Relaxed structures: amorphous SiO2/HfO2 with an oxide layer of 50% B and 50% Be

Each slab has the added oxide between SiO2 below and HfO2 above. Learned potentials melted, quenched and relaxed it. DFT then relaxed only its middle, for up to 12 steps.

A slab (B4Be4Hf24O106Si24), relaxed in r2SCAN:
162
Lattice="10.5 0 0 0 10.5 0 0 0 28" pbc="T T F"
O 0.8 4.905 5.277
O 2.121 7.28 5.261
O 0.813 2.128 5.622
O 10.127 7.461 5.632
O 3.674 9.359 5.566
O 4.831 1.484 5.67
O 3.021 3.514 5.737
Si 0.868 6.426 5.844
O 6.137 9.443 5.901
Si 1.425 3.586 6.025
O 0.05 10.174 6.035
Si 4.831 10.38 6.144
Si 3.241 7.932 6.232
Si 4.372 2.923 6.426
O 5.405 4.219 6.41
O 4.287 6.705 6.417
Si 9.913 8.779 6.585
O 6.742 6.724 6.653
Si 0.687 0.964 6.772
O 8.355 8.876 6.815
Si 6.857 8.357 6.897
Si 5.452 5.758 7.024
O 2.126 0.716 7.515
O 1.055 6.288 7.463
O 1.073 3.748 7.601
O 4.603 10.493 7.737
O 2.691 8.242 7.75
O 10.264 1.556 7.996
O 4.023 2.496 7.969
O 7.584 2.502 8.027
O 0.096 8.623 8.048
Si 3.498 0.993 8.367
Si 1.317 7.613 8.353
O 6.269 8.581 8.383
O 5.309 5.519 8.63
Si 0.381 2.865 8.755
Si 7.881 2.951 9.453
O 9.636 3.657 9.528
O 1.618 2.563 9.759
O 1.415 7.237 9.908
Si 6.069 9.002 9.887
O 3.459 0.701 9.977
Si 5.347 4.762 10.071
O 6.686 3.863 10.156
O 3.851 4.132 10.351
O 4.5 8.869 10.353
O 6.714 10.372 10.442
Be 10.266 4.793 10.482
O 6.908 7.846 10.638
O 8.248 1.944 10.717
Si 2.35 3.63 10.78
O 9.276 5.886 10.776
O 1.2 4.725 10.993
Si 3.441 9.936 10.98
O 1.902 9.404 11.144
Si 1.066 8.023 11.259
O 5.585 5.754 11.387
Si 7.522 0.777 11.514
B 9.137 6.974 11.456
O 9.936 8.096 11.482
Si 6.379 7.038 11.907
O 2.595 2.717 12.113
O 8.658 0.054 12.461
O 8.025 6.916 12.508
O 3.976 10.086 12.546
O 6.419 1.283 12.602
O 1.594 7.273 12.62
O 5.616 7.854 13.021
Be 4.411 8.693 13.299
B 2.404 2.581 13.431
B 0.927 6.909 13.728
Be 3.758 0.573 13.756
O 10.128 6.574 13.816
Si 8.95 10.335 14.038
O 2.526 1.397 14.06
Si 8.634 7.166 14.073
Si 6.376 1.545 14.192
O 2.223 3.755 14.218
O 3.451 8.398 14.435
O 8.669 8.75 14.363
O 6.385 3.107 14.469
O 10.384 0.301 14.624
O 4.993 0.799 14.745
O 7.733 0.725 14.846
O 7.82 6.222 15.037
O 1.601 6.884 14.962
O 4.487 4.951 15.197
B 2.759 7.657 15.24
Be 5.938 4.257 15.288
Si 3.204 3.986 15.453
O 3.529 2.674 16.35
Hf 0.635 0.663 16.51
O 3.022 7.492 16.599
O 9.574 1.981 16.706
O 2.511 4.841 16.705
O 6.345 4.671 16.769
O 9.765 4.769 16.848
O 9.729 7.264 16.78
O 2.651 10.357 16.765
O 6.274 1.987 16.865
O 6.204 7.211 16.877
O 6.188 10.002 16.896
O 9.589 9.951 16.882
Hf 4.561 0.829 16.972
Hf 0.83 6.072 17.091
Hf 8.013 6.09 17.078
Hf 7.916 0.787 17.166
Hf 4.605 6.142 17.167
O 1.165 2.258 17.949
Hf 9.778 3.34 18.252
Hf 2.773 3.368 18.328
Hf 2.713 8.892 18.299
Hf 6.281 3.346 18.357
O 1.094 7.516 18.442
Hf 6.206 8.644 18.359
Hf 9.739 8.629 18.361
O 4.427 2.196 18.601
O 8.018 2.244 18.636
O 4.399 7.54 18.625
O 7.985 7.525 18.571
O 4.482 4.793 18.682
O 0.938 10.035 18.718
O 4.425 10.068 18.733
O 0.998 4.764 18.763
O 7.965 4.769 18.752
O 7.948 10.035 18.814
O 9.72 3.646 20.429
O 2.721 3.65 20.425
O 6.218 3.652 20.427
O 2.72 8.898 20.441
O 6.218 8.899 20.441
O 9.719 8.896 20.439
O 2.721 0.924 20.628
O 6.223 0.924 20.631
O 9.721 0.919 20.633
O 2.72 6.176 20.626
O 6.225 6.176 20.631
O 9.722 6.174 20.627
Hf 0.971 5.062 20.911
Hf 4.471 5.064 20.911
Hf 7.973 5.062 20.914
Hf 0.972 10.31 20.924
Hf 4.471 10.312 20.924
Hf 7.97 10.31 20.926
Hf 2.722 2.401 22.01
Hf 6.221 2.4 22.011
Hf 9.722 2.396 22.013
Hf 2.721 7.643 22.02
Hf 6.223 7.645 22.022
Hf 9.723 7.642 22.02
O 0.972 1.252 22.443
O 4.471 1.253 22.441
O 7.971 1.251 22.446
O 0.974 3.691 22.382
O 4.467 3.692 22.382
O 7.967 3.689 22.384
O 0.971 6.496 22.442
O 4.471 6.497 22.44
O 7.976 6.496 22.444
O 0.971 8.938 22.396
O 4.47 8.938 22.396
O 7.966 8.936 22.398

A slab (B4Be4Hf24O106Si24), relaxed in r2SCAN:
162
Lattice="10.5 0 0 0 10.5 0 0 0 28" pbc="T T F"
O 8.537 1.519 5.215
O 7.318 6.586 5.317
O 7.627 9.33 5.252
O 9.685 7.836 5.448
O 8.149 4.062 5.49
O 0.241 3.421 5.558
O 1.026 5.926 5.722
Si 7.677 0.293 5.946
Si 9.214 2.897 5.875
O 5.529 4.662 5.862
Si 8.112 7.9 5.882
O 2.837 4.144 6.11
Si 7.079 5.138 6.052
Si 0.442 7.311 6.3
O 6.146 0.677 6.38
Si 1.261 4.443 6.359
O 1.574 8.473 6.566
Si 4.309 4.074 6.788
O 4.557 2.524 7.1
O 8.451 0.153 7.364
O 9.367 2.627 7.472
O 7.882 7.853 7.503
O 7.405 5.312 7.644
Si 5.653 1.527 7.699
O 10.353 6.924 7.751
O 3.285 7.091 7.864
Si 2.449 8.462 7.95
O 0.984 4.418 7.979
Si 8.473 1.536 8.233
O 4.376 4.827 8.223
O 7.002 2.208 8.302
O 3.362 9.729 8.298
Si 7.291 6.694 8.492
O 5.745 7.101 8.64
Si 4.351 6.326 8.799
O 5.264 0.731 8.983
O 1.447 8.239 9.248
Si 0.178 7.222 9.342
Si 0.971 4.307 9.626
Si 4.108 10.367 9.566
O 8.941 1.214 9.718
O 7.851 6.311 9.934
O 0.329 5.751 10.011
O 0.2 3.024 10.239
O 3.888 6.444 10.335
O 2.37 4.364 10.502
O 9.683 7.892 10.484
O 4.877 9.239 10.469
O 3.208 0.669 10.588
Si 10.139 1.549 10.745
O 0.652 0.346 10.766
Be 1.991 10.438 11.105
Si 8.472 7.062 11.215
Si 3.116 5.504 11.394
O 7.361 7.99 11.919
O 2.642 9.166 11.917
Si 4.264 9.341 11.937
O 9.542 1.534 12.253
O 2.123 6.417 12.344
O 4.268 4.975 12.406
O 8.846 5.996 12.373
Be 2.226 7.896 12.663
O 4.856 0.247 12.755
O 4.847 8.15 12.835
O 6.95 1.384 13.019
O 8.316 3.521 13.1
B 6.3 0.255 13.264
Si 6.443 8.089 13.258
Si 8.47 1.929 13.375
O 4.063 2.736 13.486
Si 8.961 4.904 13.541
O 6.782 9.616 13.749
O 2.506 0.642 13.878
Si 4.004 1.228 13.931
Si 4.173 4.301 13.877
O 10.486 4.91 14.035
O 1.858 8.12 14.145
O 6.57 7.026 14.378
O 0.465 10.082 14.492
O 2.821 4.792 14.621
B 0.657 8.721 14.552
B 1.43 0.605 14.722
Hf 1.388 6.092 14.666
O 8.875 1.443 14.851
O 5.356 4.624 14.936
O 8.152 5.13 14.997
O 10.252 7.81 14.971
O 4.919 0.857 15.145
Be 6.521 5.761 15.216
O 1.159 1.432 15.738
B 8.936 4.897 16.14
Hf 9.841 0.647 16.422
O 9.476 3.749 16.574
O 1.135 6.367 16.638
O 8.765 9.451 16.652
O 6.308 6.039 16.797
O 3.561 2.666 16.85
O 6.11 2.695 16.936
O 3.763 6.23 16.9
O 3.557 9.634 16.89
O 9.039 5.998 16.981
O 0.734 9.549 16.974
O 6.051 9.618 16.971
Hf 4.771 4.367 17.132
Hf 10.052 7.877 17.147
Hf 4.795 0.913 17.156
Hf 4.729 7.983 17.308
O 8.57 1.101 17.981
Be 9.852 4.276 18.034
Hf 7.491 9.691 18.283
Hf 2.198 2.594 18.402
Hf 7.373 2.667 18.434
Hf 7.467 6.128 18.446
Hf 2.234 6.17 18.365
Hf 2.136 9.726 18.381
O 3.273 4.407 18.61
O 8.539 7.891 18.578
O 3.36 0.921 18.675
O 0.814 1.035 18.705
O 0.727 4.306 18.715
O 3.289 7.934 18.717
O 6.125 0.912 18.843
O 8.524 4.336 18.823
O 5.977 4.447 18.832
O 0.757 7.78 18.84
O 6.025 7.813 18.84
O 1.92 2.635 20.508
O 7.168 2.64 20.487
O 1.919 6.139 20.511
O 7.166 6.144 20.489
O 1.92 9.642 20.509
O 7.165 9.65 20.485
O 4.638 2.642 20.691
O 9.893 2.637 20.695
O 4.636 6.144 20.687
O 9.893 6.14 20.698
O 4.636 9.643 20.689
O 9.892 9.639 20.693
Hf 0.51 0.888 20.99
Hf 5.755 0.893 20.97
Hf 0.508 4.388 20.992
Hf 5.754 4.393 20.971
Hf 0.509 7.891 20.992
Hf 5.753 7.895 20.968
Hf 3.175 2.639 22.09
Hf 8.416 2.638 22.076
Hf 3.175 6.141 22.09
Hf 8.416 6.141 22.077
Hf 3.175 9.641 22.09
Hf 8.416 9.642 22.074
O 7.123 0.897 22.446
O 7.122 4.395 22.444
O 7.123 7.9 22.439
O 1.879 0.892 22.467
O 4.324 0.89 22.507
O 9.565 0.887 22.509
O 1.878 4.39 22.467
O 4.322 4.392 22.505
O 9.562 4.388 22.508
O 1.879 7.892 22.467
O 4.323 7.891 22.506
O 9.563 7.891 22.51

A slab (B4Be4Hf24O106Si24), relaxed in r2SCAN:
162
Lattice="10.5 0 0 0 10.5 0 0 0 28" pbc="T T F"
O 0.289 7.352 5.21
O 8.168 8.371 5.209
O 5.524 9.154 5.34
O 7.539 0.433 5.369
O 8.546 5.795 5.418
O 2.95 8.216 5.415
O 7.878 3.098 5.744
Si 9.219 7.242 5.743
Si 7.068 9.426 5.811
O 3.415 0.221 6.071
O 9.895 1.526 6.138
O 10.325 4.081 6.116
Si 1.636 7.568 6.137
Si 4.06 9.236 6.07
Si 8.265 1.59 6.246
Si 8.732 4.411 6.237
O 1.94 2.366 6.264
Si 0.412 2.685 6.68
O 2.099 6.208 6.91
Si 2.875 1.327 7.115
O 1.203 8.597 7.327
O 9.375 7.399 7.361
O 7.112 9.356 7.443
O 4.313 8.902 7.621
O 7.849 1.303 7.825
O 4.19 2.051 7.761
O 8.316 4.594 7.781
Si 10.303 8.498 8.124
O 9.588 9.929 8.074
O 1.874 0.763 8.305
O 0.317 2.795 8.309
O 5.764 4.244 8.31
O 3.12 4.274 8.335
Si 2.657 5.803 8.384
Si 8.041 10.284 8.41
Si 4.426 3.384 8.663
O 3.954 6.67 8.84
Si 7.209 4.588 8.986
Si 3.996 8.328 9.095
Si 1.044 1.734 9.312
O 1.403 5.668 9.404
O 7.248 5.99 9.745
O 0.084 8.171 9.709
O 2.591 8.759 9.789
O 7.798 9.988 9.958
O 5.113 9.021 10.082
O 0.007 0.891 10.241
O 7.231 3.38 10.152
O 2.059 2.4 10.311
O 4.536 3.162 10.28
Si 1.363 8.235 10.714
O 5.882 1.159 10.789
Be 3.048 3.275 10.909
Si 6.008 2.752 11.009
Si 1.524 5.422 11.023
Be 7.31 6.658 11.046
Si 5.269 10.202 11.22
O 1.886 6.911 11.462
Si 7.987 9.577 11.509
O 2.726 4.541 11.573
O 0.071 4.966 11.633
O 8.253 7.96 11.626
O 3.798 10.453 11.827
Si 10.343 1.04 11.853
O 1.009 8.987 12.117
O 9.81 2.524 12.22
O 6.492 9.703 12.194
O 9.125 10.486 12.217
O 5.827 3.377 12.473
O 6.864 6.202 12.497
O 1.292 0.96 12.583
Si 10.33 3.913 12.844
Be 7.987 7.166 12.927
Si 2.74 0.373 12.998
B 1.588 8.624 13.358
Hf 5.56 4.987 13.637
O 3.945 6.042 13.69
O 3.525 1.491 13.846
O 1.062 3.888 13.873
O 9.083 4.332 13.879
O 2.485 9.519 13.873
O 8.845 6.703 14.102
O 1.269 7.52 14.1
B 8.38 5.402 14.324
O 7.211 5.18 15.033
Hf 2.634 5.292 15.016
O 9.774 9.38 15.117
O 9.985 1.684 15.158
O 4.576 4.11 15.185
O 7.584 0.325 15.423
Hf 10.316 7.488 15.503
Hf 3.85 2.22 15.593
Si 9.242 0.317 15.658
O 0.639 5.545 15.799
Hf 0.219 3.456 15.899
O 2.294 3.468 15.923
B 6.554 0.422 16.287
O 5.766 1.6 16.341
O 2.884 0.954 16.748
O 3.149 6.298 16.737
O 8.855 6.625 16.754
O 8.882 3.55 17.157
Hf 7.531 5.106 17.23
O 9.393 0.346 17.262
O 6.196 10.074 17.32
O 6.044 6.786 17.398
O 0.6 8.025 17.424
Be 4.511 6.553 17.67
O 0.76 2.799 17.793
O 6.039 3.869 18.084
O 3.954 3.039 18.34
Hf 2.155 7.117 18.314
B 4.719 4.167 18.439
Hf 2.343 1.637 18.467
Hf 5.786 1.671 18.492
Hf 9.557 1.811 18.491
O 4.034 7.92 18.496
Hf 9.415 7.25 18.602
Hf 6.049 8.436 18.558
O 4.269 5.383 18.852
O 7.956 8.525 18.9
O 7.632 1.21 19.027
O 8.051 5.732 19.028
O 0.714 0.648 19.107
O 4.24 0.584 19.087
O 0.671 6.029 19.067
O 2.469 1.888 20.672
O 5.965 1.885 20.671
O 9.468 1.883 20.671
O 2.461 7.136 20.667
O 5.968 7.134 20.669
O 9.47 7.133 20.669
O 2.466 4.61 20.862
O 5.968 4.608 20.862
O 9.467 4.605 20.858
O 2.468 9.862 20.863
O 5.967 9.858 20.861
O 9.468 9.858 20.86
Hf 0.718 0.478 21.154
Hf 4.218 0.479 21.155
Hf 7.718 0.476 21.153
Hf 0.716 5.728 21.151
Hf 4.217 5.726 21.15
Hf 7.719 5.725 21.151
Hf 2.467 3.143 22.255
Hf 5.967 3.141 22.254
Hf 9.467 3.141 22.253
Hf 2.466 8.39 22.251
Hf 5.967 8.391 22.251
Hf 9.467 8.39 22.252
O 7.717 1.849 22.623
O 0.717 1.85 22.626
O 4.218 1.851 22.627
O 0.717 7.099 22.625
O 4.213 7.101 22.618
O 7.719 7.099 22.621
O 0.715 4.292 22.68
O 4.216 4.293 22.68
O 7.719 4.292 22.681
O 0.716 9.541 22.681
O 4.218 9.541 22.68
O 7.716 9.54 22.68

A slab (B4Be4Hf24O106Si24), relaxed in r2SCAN:
162
Lattice="10.5 0 0 0 10.5 0 0 0 28" pbc="T T F"
O 8.62 4.161 5.119
O 5.714 4.137 5.312
O 0.747 5.16 5.277
O 2.702 7.331 5.405
O 5.277 7.773 5.591
O 3.892 2.138 5.739
O 7.341 6.293 5.729
Si 7.195 4.681 5.79
Si 10.064 4.243 5.939
O 3.81 9.864 5.917
O 3.202 4.806 6.028
Si 2.022 5.938 5.994
Si 4.367 3.67 6.162
Si 3.845 8.242 6.159
O 0.061 2.708 6.288
Si 6.628 7.547 6.445
O 7.486 8.92 6.377
O 9.301 0.423 6.558
Si 3.911 0.792 6.697
Si 8.727 9.537 7.209
O 7.202 4.192 7.328
O 9.757 8.275 7.291
Si 9.943 1.676 7.412
O 9.688 4.899 7.39
O 1.394 6.51 7.377
O 2.667 0.768 7.708
O 5.21 1.019 7.693
O 4.679 3.568 7.751
O 3.847 7.892 7.763
O 6.277 7.185 8.012
Si 0.535 7.675 8.097
Si 8.517 4.153 8.247
O 1.433 8.998 8.341
O 8.979 2.593 8.364
O 0.371 0.977 8.544
Si 1.675 0.043 8.745
Si 5.148 2.332 8.68
O 8.257 10.079 8.659
Si 4.896 7.31 8.87
O 6.554 2.706 9.458
O 0.179 7.039 9.538
Si 7.356 8.989 9.625
O 8.083 4.737 9.674
O 8.19 7.62 9.673
O 5.702 8.669 9.69
O 4.212 2 9.931
O 4.117 6.561 10.01
O 1.953 0.177 10.348
O 1.455 2.78 10.392
Si 6.912 3.886 10.543
Si 9.515 7.383 10.606
O 5.58 4.755 10.773
Be 1.483 4.046 11.178
Si 4.189 5.439 11.215
O 7.366 9.493 11.19
Si 1.806 1.52 11.294
O 9.838 8.887 11.252
O 2.759 4.826 11.369
Be 5.67 9.208 11.446
Si 4.581 1.5 11.466
O 4.954 10.483 11.557
O 9.319 6.25 11.683
O 8.619 0.991 11.799
Be 9.24 4.745 11.785
O 7.889 3.83 11.878
Si 8.787 9.911 11.945
O 5.791 2.422 12.059
O 3.153 1.734 12.191
O 0.134 4.062 12.168
O 5.617 8.05 12.404
O 0.692 1.459 12.533
O 4.501 5.978 12.781
Hf 7.53 2.042 13.041
Si 0.124 2.795 13.249
B 5.144 7.216 13.264
O 8.938 9.679 13.541
O 9.182 2.711 13.926
O 8.98 7.48 14.258
B 9.538 8.727 14.285
O 1.119 3.286 14.477
O 6.792 1.061 14.612
O 5.083 7.199 14.63
O 4.44 3.502 14.787
Hf 4.135 5.438 14.857
O 2.207 5.663 14.971
O 0.161 9.046 15.004
O 7.363 5.422 15.161
Si 8.72 6.273 15.232
Si 1.073 4.6 15.359
O 10.075 5.343 15.417
B 4.435 2.456 15.648
O 3.545 1.446 15.729
B 0.854 8.62 16.084
Hf 6.905 0.787 16.504
O 5.433 2.486 16.684
O 1.788 9.453 16.706
O 4.753 5.46 16.849
O 8.55 6.843 16.826
O 0.641 7.496 16.828
O 8.522 1.774 16.866
O 1.205 4.322 16.988
O 7.643 9.422 16.995
Hf 6.828 5.596 17.129
O 5.161 10.053 17.241
Hf 3.324 0.178 17.283
O 8.438 4.467 17.706
Hf 10.146 5.681 17.709
Be 6.2 9.042 17.881
O 6.162 7.303 18.086
O 3.256 1.914 18.411
O 0.144 1.843 18.551
Hf 8.769 2.623 18.573
O 2.766 7.033 18.606
Hf 8.544 8.565 18.636
Hf 5.107 2.886 18.702
Hf 1.561 3.096 18.696
Hf 1.368 8.443 18.688
O 6.804 1.937 18.841
Hf 4.466 6.235 18.795
O 6.125 4.681 18.946
O 10.06 7.076 19.056
O 10.132 9.639 19.078
O 2.859 9.777 19.097
O 10.399 4.334 19.202
O 3.392 4.432 19.162
O 6.848 9.482 19.263
O 1.425 3.142 20.794
O 4.923 3.147 20.791
O 8.431 3.142 20.794
O 1.428 8.391 20.802
O 4.927 8.395 20.799
O 8.436 8.39 20.802
O 1.423 0.419 20.997
O 4.925 0.421 20.991
O 8.428 0.417 20.996
O 1.426 5.669 20.995
O 4.928 5.673 20.987
O 8.428 5.67 20.991
Hf 3.177 4.559 21.275
Hf 6.676 4.56 21.274
Hf 10.177 4.557 21.279
Hf 3.174 9.807 21.284
Hf 6.675 9.808 21.283
Hf 10.177 9.805 21.288
Hf 1.424 1.896 22.382
Hf 4.924 1.897 22.376
Hf 8.426 1.894 22.38
Hf 1.427 7.142 22.386
Hf 4.929 7.143 22.381
Hf 8.43 7.141 22.385
O 6.673 3.19 22.746
O 10.174 0.748 22.81
O 3.175 0.751 22.806
O 6.673 0.75 22.804
O 3.174 3.192 22.75
O 10.175 3.19 22.755
O 3.181 5.996 22.803
O 6.677 5.997 22.802
O 10.176 5.995 22.807
O 3.176 8.439 22.758
O 6.678 8.439 22.755
O 10.18 8.437 22.764

A slab (B4Be4Hf24O106Si24), relaxed in r2SCAN:
162
Lattice="10.5 0 0 0 10.5 0 0 0 28" pbc="T T F"
O 6.755 5.609 5.219
O 3.919 6.022 5.209
O 9.316 6.219 5.226
O 10.026 8.776 5.225
O 8.464 3.611 5.393
O 1.366 6.71 5.392
O 8.96 0.891 5.608
Si 8.218 5.173 5.793
Si 10.4 7.28 5.793
O 2.693 2.35 5.906
Si 5.292 5.45 5.893
O 5.055 3.831 5.96
O 0.951 0.298 6.073
Si 9.948 10.167 6.076
Si 2.692 6.386 6.244
Si 8.991 2.382 6.312
O 4.995 1.237 6.601
Si 4.161 2.634 6.578
O 0.071 2.704 6.585
Si 1.38 1.749 6.671
O 3.12 7.67 7.137
O 5.299 9.043 7.212
O 2.547 5.173 7.337
O 5.401 6.365 7.259
O 8.339 5.241 7.411
O 10.437 7.407 7.424
O 9.418 9.768 7.574
Si 5.199 0.071 7.727
O 8.08 2.36 7.666
Si 4.609 7.704 7.795
O 3.86 3.095 8.1
O 1.715 1.569 8.235
O 6.625 0.3 8.434
Si 9.597 8.398 8.424
O 3.906 0.121 8.705
Si 3.162 4.442 8.664
O 8.208 7.57 8.693
Si 8.342 5.941 8.852
Si 7.594 1.509 8.954
Si 2.789 1.071 9.418
O 4.414 7.765 9.405
O 4.225 5.266 9.532
O 1.867 4.165 9.603
O 7.038 5.387 9.672
O 9.571 5.446 9.778
O 10.32 8.496 9.849
O 8.692 0.858 9.946
O 6.952 2.697 9.853
O 3.665 2.087 10.367
O 1.889 0.224 10.473
Si 4.016 6.607 10.485
Si 6.88 4.098 10.623
O 2.43 6.374 10.944
Si 1.915 4.819 11.091
O 5.507 4.002 11.408
Si 9.553 5.359 11.409
Si 9.939 8.388 11.434
Si 8.809 0.511 11.54
Si 4.226 2.975 11.613
O 8.696 9.391 11.712
O 8.163 4.394 11.78
O 0.463 4.702 11.801
O 4.873 6.79 11.797
Si 1.212 0.051 11.931
O 2.979 3.963 11.941
O 9.487 6.898 11.924
O 10.327 0.928 12
O 0.759 8.991 12.172
O 7.641 1.226 12.393
O 4.738 2.044 12.781
O 2.248 0.514 13.077
Be 5.019 6.6 13.253
Be 8.077 3.897 13.453
Hf 6.295 1.315 13.855
O 4.618 5.143 13.982
O 9.255 4.386 14.128
O 6.754 3.383 14.192
O 5.643 7.495 14.31
O 4.692 0.168 14.365
Si 3.124 0.399 14.439
O 2.525 4.1 14.385
Be 5.946 4.62 14.656
B 3.401 5.107 14.657
B 1.936 3.004 14.863
O 7.463 10.498 14.987
O 2.769 1.893 15.249
Be 10.025 4.012 15.316
O 0.707 2.949 15.393
O 2.447 9.802 15.414
B 5.925 7.091 15.525
O 3.086 6.029 15.591
O 6.345 5.734 15.778
O 9.595 4.615 16.733
O 5.931 7.922 16.669
Hf 7.27 9.835 16.745
O 5.634 0.397 16.904
O 8.508 7.586 16.95
O 0.588 0.718 17.102
O 0.809 7.712 17.075
Hf 7.963 5.721 17.2
Hf 1.861 9.494 17.241
Hf 2.062 2.246 17.331
O 8.062 1.302 17.4
O 7.085 3.665 17.419
O 1.683 4.272 17.442
Hf 2.312 6.242 17.419
B 7.903 2.598 17.855
O 3.993 2.806 17.886
O 3.278 8.132 17.907
O 2.972 0.503 18.098
O 4.012 5.724 18.37
O 8.771 9.594 18.392
Hf 5.085 7.616 18.541
Hf 9.883 7.829 18.536
Hf 4.878 0.838 18.577
Hf 9.82 0.798 18.628
Hf 5.327 4.126 18.588
Hf 10.444 4.352 18.606
O 8.937 2.835 18.763
O 9.061 5.916 18.876
O 6.416 5.974 18.886
O 5.894 9.438 19.045
O 0.932 2.431 19.062
O 1.052 6.073 19.112
O 0.736 9.47 19.084
O 6.143 2.343 19.208
O 4.992 0.708 20.731
O 10.242 0.713 20.729
O 4.996 4.209 20.732
O 10.246 4.214 20.73
O 4.998 7.714 20.734
O 10.249 7.706 20.732
O 2.267 0.707 20.925
O 7.517 0.709 20.928
O 2.271 4.209 20.927
O 7.521 4.21 20.926
O 2.276 7.708 20.925
O 7.523 7.707 20.927
Hf 1.153 2.459 21.212
Hf 6.403 2.459 21.215
Hf 1.155 5.959 21.216
Hf 6.407 5.958 21.216
Hf 1.156 9.456 21.212
Hf 6.404 9.457 21.216
Hf 3.738 0.707 22.314
Hf 8.988 0.709 22.313
Hf 3.739 4.206 22.316
Hf 8.99 4.209 22.315
Hf 3.742 7.707 22.317
Hf 8.992 7.707 22.316
O 2.589 2.456 22.741
O 5.03 2.458 22.684
O 7.84 2.46 22.743
O 10.28 2.461 22.681
O 2.592 5.958 22.745
O 5.033 5.956 22.685
O 7.843 5.958 22.744
O 10.284 5.958 22.687
O 2.591 9.456 22.741
O 5.033 9.459 22.689
O 7.842 9.457 22.742
O 10.282 9.46 22.68

A slab (B4Be4Hf24O106Si24), relaxed in r2SCAN:
162
Lattice="10.5 0 0 0 10.5 0 0 0 28" pbc="T T F"
O 10.09 9.16 5.108
O 9.346 1.275 5.192
O 10.116 6.56 5.178
O 9.196 4.045 5.324
O 2.081 8.043 5.417
Si 0.441 7.893 5.689
O 7.469 5.895 5.858
Si 9.2 10.285 5.884
Si 9.087 5.543 5.969
O 4.703 9.292 6.008
O 7.614 9.796 5.98
Si 9.341 2.633 6.113
O 5.853 1.203 6.174
O 4.55 5.86 6.165
Si 3.198 8.731 6.49
Si 6.062 10.117 6.52
O 5.995 3.833 6.635
Si 6.083 5.442 6.631
O 0.166 2.857 7.015
Si 6.465 2.39 7.117
O 8.076 2.392 7.093
O 2.293 9.936 7.084
O 0.282 7.858 7.331
O 10.027 10.475 7.289
O 1.754 5.787 7.432
Si 3.392 6.002 7.366
O 9.614 5.577 7.546
O 3.493 7.612 7.642
Si 1.002 10.329 7.984
O 6.267 6.156 8.074
Si 0.398 6.431 8.141
O 6.15 9.936 8.136
O 3.85 4.76 8.336
O 1.461 1.271 8.565
O 6.029 2.026 8.635
Si 0.568 2.601 8.557
O 1.446 3.796 9.163
Si 6.216 0.553 9.344
O 0.867 9.464 9.325
O 9.715 2.362 9.42
Si 3.02 4.002 9.545
Si 6.765 6.6 9.523
O 0.394 6.652 9.734
O 7.716 0.578 10.004
O 3.561 2.574 10.048
O 6.519 7.944 10.177
O 4.979 0.407 10.378
O 7.599 5.485 10.372
Si 8.993 1.425 10.527
O 3.115 5.144 10.639
Si 0.964 10.035 10.837
Si 3.718 1.248 11.002
O 2.358 0.323 11.075
O 10.162 0.482 11.168
Si 0.364 7.121 11.322
O 8.431 2.468 11.64
O 0.817 8.639 11.649
O 9.313 6.947 11.817
Si 8.104 5.887 11.905
Si 2.879 5.551 12.171
O 1.342 6.174 12.201
O 4.058 6.672 12.369
O 4.015 1.706 12.507
B 8.554 3.212 12.742
O 8.914 4.595 12.652
O 6.778 6.19 12.76
O 2.964 4.306 13.129
Si 5.385 6.932 13.262
O 5.714 8.507 13.28
O 6.418 0.784 13.687
Be 10.147 4.698 13.936
O 8.435 2.745 14.001
O 0.555 3.469 14.139
Si 5.951 9.8 14.229
Hf 4.391 1.641 14.417
Be 2.229 3.816 14.381
Be 7.266 1.755 14.641
O 4.998 6.24 14.687
O 4.468 10.231 14.78
O 0.535 0.095 14.877
O 10.059 5.723 14.996
Hf 10.215 1.867 15.087
O 2.711 2.438 15.23
O 7.099 9.361 15.266
O 5.98 2.592 15.437
O 8.381 0.947 15.531
O 2.686 4.862 15.592
Si 3.803 6.03 15.775
O 9.406 9.236 15.929
B 0.17 9.803 15.915
B 8.095 10.09 15.948
O 3.118 7.437 16.141
B 10.478 5.78 16.253
O 0.486 1.997 16.877
O 0.584 4.77 17.045
Hf 2.113 3.267 17.134
O 4.626 5.373 17.077
O 10.29 6.895 17.06
O 0.887 9.674 17.119
Hf 5.889 3.579 17.235
O 7.569 4.579 17.274
O 7.803 10.065 17.377
O 3.993 10.398 17.379
O 4.019 2.808 17.624
Hf 2.874 8.76 17.664
Hf 9.035 8.387 17.899
O 7.205 7.561 18.186
O 4.594 7.846 18.462
Be 5.98 8.512 18.545
O 6.15 2 18.558
Hf 0.547 0.723 18.791
Hf 4.057 1.09 18.849
O 2.136 1.943 18.824
O 2.179 7.135 18.788
O 9.368 1.745 18.948
Hf 7.776 5.668 18.905
Hf 0.53 5.872 18.874
Hf 3.964 5.986 18.942
Hf 7.675 0.783 18.959
O 2.369 4.633 19.144
O 5.831 4.852 19.31
O 9.419 7.065 19.337
O 9.482 9.74 19.327
O 9.436 4.583 19.393
O 6.03 9.837 19.376
O 2.374 9.931 19.361
O 0.641 0.542 21
O 4.152 0.537 21.005
O 7.652 0.541 21.002
O 0.636 5.79 20.997
O 4.152 5.786 20.999
O 7.64 5.792 21
O 0.641 3.266 21.191
O 4.144 3.26 21.189
O 7.642 3.265 21.193
O 0.647 8.516 21.187
O 4.149 8.513 21.192
O 7.648 8.514 21.198
Hf 2.393 4.38 21.479
Hf 5.893 4.383 21.483
Hf 9.39 4.384 21.481
Hf 2.397 9.632 21.484
Hf 5.9 9.632 21.486
Hf 9.397 9.636 21.484
Hf 0.642 1.799 22.582
Hf 4.145 1.799 22.584
Hf 7.644 1.798 22.584
Hf 0.643 7.049 22.578
Hf 4.146 7.046 22.581
Hf 7.646 7.046 22.585
O 2.394 5.757 22.943
O 2.394 0.507 22.951
O 5.901 0.508 22.955
O 9.397 0.508 22.958
O 2.393 2.948 23.009
O 5.89 2.95 23.013
O 9.392 2.95 23.011
O 5.895 5.757 22.957
O 9.391 5.758 22.953
O 2.394 8.197 23.009
O 5.894 8.198 23.014
O 9.4 8.199 23.011
